Relaxed structures from a DFT study of the asymmetric 61.9° grain boundary (1 -5 5)/(-7 -1 1) (Σ17) in fcc Rh

They can include metastable forms and reference structures, such as a clean host or a free molecule. Learned potentials proposed many of the starting structures, and made any amorphous part.

A form of the boundary (Rh168), relaxed in r2SCAN:
168
Lattice="8.0623 0 0.0006 1.3437 9.5961 0.0082 2.6847 1.2643 30.173" pbc="T T T"
Rh 0 0 0
Rh 5.377 0.025 -0.001
Rh 2.686 3.754 0.526
Rh 5.373 3.754 0.526
Rh 8.061 3.754 0.526
Rh 2.687 7.541 1.044
Rh 5.375 7.541 1.044
Rh 8.062 7.541 1.044
Rh 1.343 1.701 1.607
Rh 4.03 1.701 1.607
Rh 6.718 1.701 1.607
Rh 1.342 5.434 2.102
Rh 4.03 5.434 2.102
Rh 6.717 5.434 2.102
Rh 4.03 9.261 2.664
Rh 6.717 9.261 2.664
Rh 9.405 9.261 2.664
Rh 2.685 3.372 3.222
Rh 5.373 3.372 3.222
Rh 8.06 3.372 3.222
Rh 2.686 7.127 3.649
Rh 5.373 7.127 3.649
Rh 8.061 7.127 3.649
Rh 1.341 1.341 4.372
Rh 4.029 1.341 4.372
Rh 6.716 1.341 4.372
Rh 1.342 5.135 4.752
Rh 4.029 5.135 4.751
Rh 6.717 5.135 4.752
Rh 4.029 8.764 5.188
Rh 6.717 8.764 5.188
Rh 9.404 8.764 5.188
Rh 2.685 3.162 5.862
Rh 5.372 3.163 5.862
Rh 8.06 3.162 5.862
Rh 2.686 6.646 6.47
Rh 5.373 6.646 6.47
Rh 8.061 6.646 6.47
Rh 2.685 9.201 7.284
Rh 5.372 9.201 7.284
Rh 8.06 9.201 7.284
Rh 1.342 2.075 7.743
Rh 4.029 2.075 7.743
Rh 6.716 2.075 7.743
Rh 1.344 4.768 7.907
Rh 4.031 4.769 7.91
Rh 6.719 4.769 7.91
Rh 4.029 7.408 8.693
Rh 6.717 7.408 8.693
Rh 9.404 7.408 8.693
Rh 2.686 0.463 9.369
Rh 5.373 0.463 9.369
Rh 8.06 0.463 9.369
Rh 2.685 3.135 9.74
Rh 5.373 3.135 9.74
Rh 8.06 3.135 9.74
Rh 2.685 5.703 10.191
Rh 5.373 5.703 10.191
Rh 8.06 5.703 10.191
Rh 2.687 8.327 10.855
Rh 5.374 8.327 10.855
Rh 8.062 8.327 10.855
Rh 1.342 1.437 11.418
Rh 4.029 1.437 11.418
Rh 6.717 1.437 11.418
Rh 4.03 4.038 11.874
Rh 6.717 4.038 11.874
Rh 9.405 4.038 11.874
Rh 4.029 6.63 12.385
Rh 6.717 6.63 12.385
Rh 9.404 6.63 12.385
Rh 4.03 9.304 12.959
Rh 6.718 9.305 12.959
Rh 9.405 9.304 12.959
Rh 2.686 2.359 13.53
Rh 5.374 2.359 13.53
Rh 8.061 2.359 13.53
Rh 2.687 4.97 14.021
Rh 5.375 4.969 14.021
Rh 8.062 4.97 14.021
Rh 2.687 7.589 14.514
Rh 5.374 7.589 14.514
Rh 8.061 7.589 14.514
Rh 1.343 0.645 15.086
Rh 4.031 0.645 15.078
Rh 6.718 0.645 15.086
Rh 4.031 3.296 15.658
Rh 6.719 3.297 15.658
Rh 9.406 3.297 15.658
Rh 4.031 5.916 16.151
Rh 6.718 5.916 16.151
Rh 9.406 5.916 16.151
Rh 4.032 8.527 16.642
Rh 6.719 8.527 16.642
Rh 9.407 8.527 16.642
Rh 2.688 1.581 17.213
Rh 5.375 1.581 17.213
Rh 8.063 1.581 17.213
Rh 2.689 4.256 17.787
Rh 5.376 4.256 17.787
Rh 8.064 4.256 17.787
Rh 2.688 6.848 18.298
Rh 5.376 6.848 18.298
Rh 8.063 6.848 18.298
Rh 5.376 9.449 18.753
Rh 8.064 9.449 18.753
Rh 10.751 9.449 18.753
Rh 4.031 2.559 19.317
Rh 6.719 2.559 19.317
Rh 9.406 2.559 19.317
Rh 4.033 5.183 19.98
Rh 6.72 5.183 19.98
Rh 9.407 5.183 19.98
Rh 4.033 7.751 20.432
Rh 6.72 7.751 20.431
Rh 9.408 7.751 20.432
Rh 4.033 10.422 20.803
Rh 6.72 10.422 20.803
Rh 9.407 10.422 20.803
Rh 2.689 3.478 21.479
Rh 5.376 3.478 21.479
Rh 8.064 3.477 21.479
Rh 5.374 6.117 22.262
Rh 8.062 6.117 22.261
Rh 10.749 6.117 22.264
Rh 5.377 8.811 22.428
Rh 8.064 8.811 22.428
Rh 10.751 8.811 22.428
Rh 4.033 1.685 22.887
Rh 6.72 1.685 22.887
Rh 9.408 1.685 22.887
Rh 4.032 4.24 23.701
Rh 6.72 4.24 23.701
Rh 9.407 4.24 23.701
Rh 4.033 7.724 24.309
Rh 6.721 7.723 24.309
Rh 9.408 7.723 24.309
Rh 2.689 2.122 24.983
Rh 5.376 2.122 24.983
Rh 8.064 2.122 24.983
Rh 5.376 5.751 25.42
Rh 8.064 5.751 25.42
Rh 10.751 5.751 25.42
Rh 5.377 9.545 25.8
Rh 8.064 9.545 25.8
Rh 10.751 9.545 25.8
Rh 4.032 3.759 26.523
Rh 6.719 3.759 26.523
Rh 9.407 3.759 26.523
Rh 4.033 7.514 26.949
Rh 6.72 7.514 26.949
Rh 9.407 7.514 26.949
Rh 2.688 1.625 27.508
Rh 5.376 1.625 27.508
Rh 8.063 1.625 27.508
Rh 5.376 5.451 28.07
Rh 8.063 5.451 28.07
Rh 10.751 5.452 28.07
Rh 5.375 9.185 28.565
Rh 8.063 9.185 28.565
Rh 10.75 9.185 28.565
Rh 4.031 3.345 29.128
Rh 6.718 3.345 29.128
Rh 9.405 3.345 29.128
Rh 4.032 7.132 29.645
Rh 6.72 7.132 29.645
Rh 9.407 7.132 29.645
Rh 5.372 1.264 30.165
